Relaxed surfaces of Cd (P63/mmc)

Miller indices refer to the conventional cell with roughly a = 2.9 Å, c = 11.1 Å. A slab's termination, or an adsorbate's site, needn't be the most stable one. Unless it was free, the lattice is the bulk crystal's, which may come from another functional.

A (21-32) slab (Cd44), relaxed in r2SCAN+rVV10 with the first 16 atoms held:
44
Lattice="7.8523 0 0 -2.2435 11.3267 0 0 0 24.7483" pbc="T T F"
Cd 1.122 2.193 10.859
Cd -0.561 4.997 11.018
Cd 2.244 10.66 11.018
Cd 5.609 7.801 11.178
Cd 6.17 2.026 11.816
Cd 4.487 4.83 11.975
Cd -0.561 10.493 11.975
Cd 2.804 7.634 12.135
Cd 3.365 1.86 12.773
Cd 1.683 4.663 12.932
Cd 4.487 10.327 12.932
Cd 0 7.467 13.092
Cd 0.561 1.693 13.73
Cd 6.731 4.497 13.89
Cd 1.683 10.16 13.89
Cd 5.048 7.301 14.049
Cd 2.342 6.413 7.388
Cd 1.282 9.133 7.431
Cd -0.021 1.035 7.587
Cd -0.424 5.964 7.81
Cd 1.341 3.531 7.853
Cd 5.092 0.3 8.154
Cd -1.472 8.692 8.362
Cd 6.29 3.216 8.669
Cd 4.815 5.738 8.875
Cd 0.053 11.309 8.936
Cd 3.552 8.488 9.105
Cd 3.732 2.548 9.665
Cd 2.225 5.204 10.124
Cd 5.078 10.901 10.081
Cd 0.673 7.893 10.239
Cd 5.533 1.679 14.659
Cd 3.911 4.198 15.033
Cd -1.237 10.232 15.1
Cd 2.186 6.972 15.208
Cd 2.748 1.363 15.95
Cd 1.197 4.205 15.964
Cd 4.022 9.271 16.025
Cd -0.554 7.263 16.181
Cd -0.092 1.606 16.677
Cd 1.115 9.586 16.717
Cd 6.339 4.234 16.875
Cd 4.576 6.442 16.922
Cd 5.226 0.365 17.225

A (31-41) slab (Cd60), relaxed in r2SCAN+rVV10 with the first 23 atoms held:
60
Lattice="10.7009 0 0 2.881 11.1815 0 0 0 24.992" pbc="T T F"
Cd 0.823 2.572 10.688
Cd 9.878 10.954 10.747
Cd 5.35 8.155 10.806
Cd 6.997 5.341 11.103
Cd 8.643 2.526 11.399
Cd 2.469 8.11 11.518
Cd 6.997 10.909 11.459
Cd 4.116 5.295 11.814
Cd 5.762 2.481 12.111
Cd 10.289 8.064 12.229
Cd 4.116 10.863 12.17
Cd 11.936 5.25 12.526
Cd 2.881 2.436 12.822
Cd 7.408 8.019 12.941
Cd 11.936 10.818 12.881
Cd 9.055 5.204 13.237
Cd 10.701 2.39 13.533
Cd 9.055 10.772 13.593
Cd 4.527 7.973 13.652
Cd 6.174 5.159 13.948
Cd 7.82 2.345 14.245
Cd 6.174 10.727 14.304
Cd 12.347 7.928 14.363
Cd 9.091 9.128 7.424
Cd 10.523 1.224 7.6
Cd 10.277 6.345 7.64
Cd 7.732 0.555 7.924
Cd 8.845 3.565 7.887
Cd 1.125 3.736 7.875
Cd 7.411 6.105 7.913
Cd 6.272 8.881 8.042
Cd 4.872 0.381 8.562
Cd 3.449 8.532 8.618
Cd 4.777 5.653 8.827
Cd 6.304 3.016 9.06
Cd 2.056 0.117 9.152
Cd 11.277 8.604 9.207
Cd 2.006 5.881 9.509
Cd 3.503 2.905 9.641
Cd 12.772 11.033 10.048
Cd 8.326 8.014 10.161
Cd 9.867 5.199 10.384
Cd 3.285 5.28 14.678
Cd 4.846 2.475 14.894
Cd 3.266 10.432 15.247
Cd 9.666 7.592 15.471
Cd 11.115 4.556 15.556
Cd 1.885 1.808 15.843
Cd 11.135 10.381 15.854
Cd 6.864 7.543 16.061
Cd 8.333 4.805 16.278
Cd 9.735 1.813 16.39
Cd 8.37 10.197 16.506
Cd 4.033 7.707 16.751
Cd 5.54 4.842 16.925
Cd 6.91 1.823 17.017
Cd 12.1 6.769 17.138
Cd 5.542 10.146 17.171
Cd 2.816 4.142 17.411
Cd 4.141 1.497 17.641
